Relaxed surfaces of HoCuPb (P63mc)

Miller indices refer to the conventional cell with roughly a = 4.5 Å, c = 7.3 Å. A slab's termination, or an adsorbate's site, needn't be the most stable one. Unless it was free, the lattice is the bulk crystal's, which may come from another functional.

A (10-12) slab (6 Cu, 6 Ho and 6 Pb atoms), relaxed in RPBE with the first 6 atoms held:
18
Lattice="4.6612 0 0 0 10.9871 0 0 0 22.2708" pbc="T T F"
Cu 0 7.926 10.408
Pb 2.331 2.933 10.95
Cu 0 1.444 11.321
Ho 0 5.092 11.305
Ho 2.331 10.585 11.305
Pb 2.331 7.438 11.863
Pb 0 5.992 8.026
Cu 2.331 0.862 8.618
Ho 2.331 8.084 8.603
Ho 0 2.706 8.654
Pb 0 10.422 8.917
Cu 2.331 4.977 9.117
Cu 2.331 5.109 13.311
Pb 0 0.027 13.894
Ho 0 7.632 13.93
Cu 2.331 9.556 13.921
Ho 2.331 2.221 14.038
Pb 0 4.463 14.695

A (10-12) slab (6 Cu, 6 Ho and 6 Pb atoms), relaxed in RPBE with the first 8 atoms held:
18
Lattice="4.6612 0 0 0 10.9871 0 0 0 22.2708" pbc="T T F"
Pb 0 5.992 6.776
Cu 2.331 0.862 7.368
Ho 0 2.706 7.404
Ho 2.331 8.084 7.353
Pb 0 10.422 7.667
Cu 2.331 4.977 7.867
Cu 0 7.926 9.158
Pb 2.331 2.933 9.7
Ho 0 5.093 10.113
Ho 2.331 10.628 10.069
Cu 0 1.507 10.251
Pb 2.331 7.444 10.556
Cu 2.331 5.159 12.094
Pb 0 0.031 12.723
Ho 0 7.651 12.65
Cu 2.331 9.56 12.658
Ho 2.331 2.247 12.792
Pb 0 4.489 13.472

A (10-12) slab (6 Cu, 6 Ho and 6 Pb atoms), relaxed in RPBE with the first 10 atoms held:
18
Lattice="4.6612 0 0 0 10.9871 0 0 0 22.2708" pbc="T T F"
Pb 0 4.463 6.326
Ho 2.331 2.221 6.983
Pb 0 0.027 7.126
Ho 0 7.632 7.091
Cu 2.331 9.556 7.099
Cu 2.331 5.109 7.71
Pb 2.331 7.438 9.158
Cu 0 1.444 9.7
Ho 0 5.092 9.716
Ho 2.331 10.585 9.716
Pb 2.331 2.879 10.132
Cu 0 7.988 10.618
Cu 2.331 4.985 11.899
Pb 0 10.434 12.117
Cu 2.331 0.855 12.418
Ho 0 2.71 12.389
Ho 2.331 8.095 12.421
Pb 0 6.002 12.984

A (10-12) slab with C added as an adsorbate (1 C, 12 Cu, 12 Ho and 12 Pb atoms), relaxed in RPBE with the first 20 atoms held:
37
Lattice="9.3223 0 0 0 10.9871 0 0 0 22.2708" pbc="T T F"
Pb 0 4.463 6.326
Pb 4.661 4.463 6.326
Ho 2.331 2.221 6.983
Ho 6.992 2.221 6.983
Pb 0 0.027 7.126
Pb 4.661 0.027 7.126
Ho 0 7.632 7.091
Ho 4.661 7.632 7.091
Cu 2.331 9.556 7.099
Cu 6.992 9.556 7.099
Cu 2.331 5.109 7.71
Cu 6.992 5.109 7.71
Pb 2.331 7.438 9.158
Pb 6.992 7.438 9.158
Cu 0 1.444 9.7
Cu 4.661 1.444 9.7
Ho 0 5.092 9.716
Ho 4.661 5.092 9.716
Ho 2.331 10.585 9.716
Ho 6.992 10.585 9.716
Pb 2.331 2.916 10.084
Pb 6.992 2.845 10.16
Cu 4.666 7.963 10.598
Cu 9.317 7.963 10.598
Cu 6.992 4.99 11.862
Pb 0.022 10.37 12.103
Pb 4.639 10.37 12.103
Cu 6.992 0.65 12.433
Cu 2.331 4.661 12.444
Ho 2.331 8.022 12.402
Ho 6.992 8.083 12.431
Cu 2.331 0.729 12.511
Ho 0.033 2.66 12.504
Ho 4.629 2.66 12.504
C 2.331 2.675 12.666
Pb 4.68 6.008 12.948
Pb 9.304 6.008 12.948

A (10-12) slab with C added as an adsorbate (1 C, 12 Cu, 12 Ho and 12 Pb atoms), relaxed in RPBE with the first 16 atoms held:
37
Lattice="9.3223 0 0 0 10.9871 0 0 0 22.2708" pbc="T T F"
Pb 0 5.992 6.776
Pb 4.661 5.992 6.776
Cu 2.331 0.862 7.368
Cu 6.992 0.862 7.368
Ho 0 2.706 7.404
Ho 4.661 2.706 7.404
Ho 2.331 8.084 7.353
Ho 6.992 8.084 7.353
Pb 0 10.422 7.667
Pb 4.661 10.422 7.667
Cu 2.331 4.977 7.867
Cu 6.992 4.977 7.867
Cu 0 7.926 9.158
Cu 4.661 7.926 9.158
Pb 2.331 2.933 9.7
Pb 6.992 2.933 9.7
Ho 4.674 5.068 10.146
Ho 9.309 5.068 10.146
Ho 6.992 10.614 10.072
Cu 0.007 1.509 10.233
Cu 4.654 1.509 10.233
Ho 2.331 10.552 10.151
Pb 2.331 7.245 10.394
Pb 6.992 7.464 10.59
Cu 6.992 5.178 12.108
Pb 0.023 0.102 12.714
Pb 4.638 0.102 12.714
Cu 2.331 5.643 12.743
Cu 6.992 9.694 12.687
Ho 2.331 2.334 12.783
Ho 6.992 2.255 12.798
Ho 0.042 7.692 12.776
Ho 4.619 7.692 12.776
C 2.331 7.697 12.875
Cu 2.331 9.649 12.866
Pb 4.699 4.427 13.451
Pb 9.285 4.427 13.451

A (10-12) slab (12 Cu, 12 Ho and 12 Pb atoms), relaxed in RPBE with the first 20 atoms held:
36
Lattice="9.3223 0 0 0 10.9871 0 0 0 22.2708" pbc="T T F"
Pb 0 4.463 6.326
Pb 4.661 4.463 6.326
Ho 2.331 2.221 6.983
Ho 6.992 2.221 6.983
Pb 0 0.027 7.126
Pb 4.661 0.027 7.126
Ho 0 7.632 7.091
Ho 4.661 7.632 7.091
Cu 2.331 9.556 7.099
Cu 6.992 9.556 7.099
Cu 2.331 5.109 7.71
Cu 6.992 5.109 7.71
Pb 2.331 7.438 9.158
Pb 6.992 7.438 9.158
Cu 0 1.444 9.7
Cu 4.661 1.444 9.7
Ho 0 5.092 9.716
Ho 4.661 5.092 9.716
Ho 2.331 10.585 9.716
Ho 6.992 10.585 9.716
Pb 2.331 2.876 10.134
Pb 6.992 2.875 10.135
Cu 0.001 7.98 10.627
Cu 4.66 7.98 10.627
Cu 2.331 5.008 11.872
Cu 6.992 5.009 11.872
Pb 0.001 10.433 12.121
Pb 4.66 10.433 12.121
Cu 2.331 0.861 12.408
Cu 6.992 0.855 12.407
Ho 4.662 2.707 12.39
Ho 9.321 2.707 12.39
Ho 2.331 8.104 12.431
Ho 6.992 8.105 12.43
Pb 0 5.996 12.984
Pb 4.661 5.996 12.984
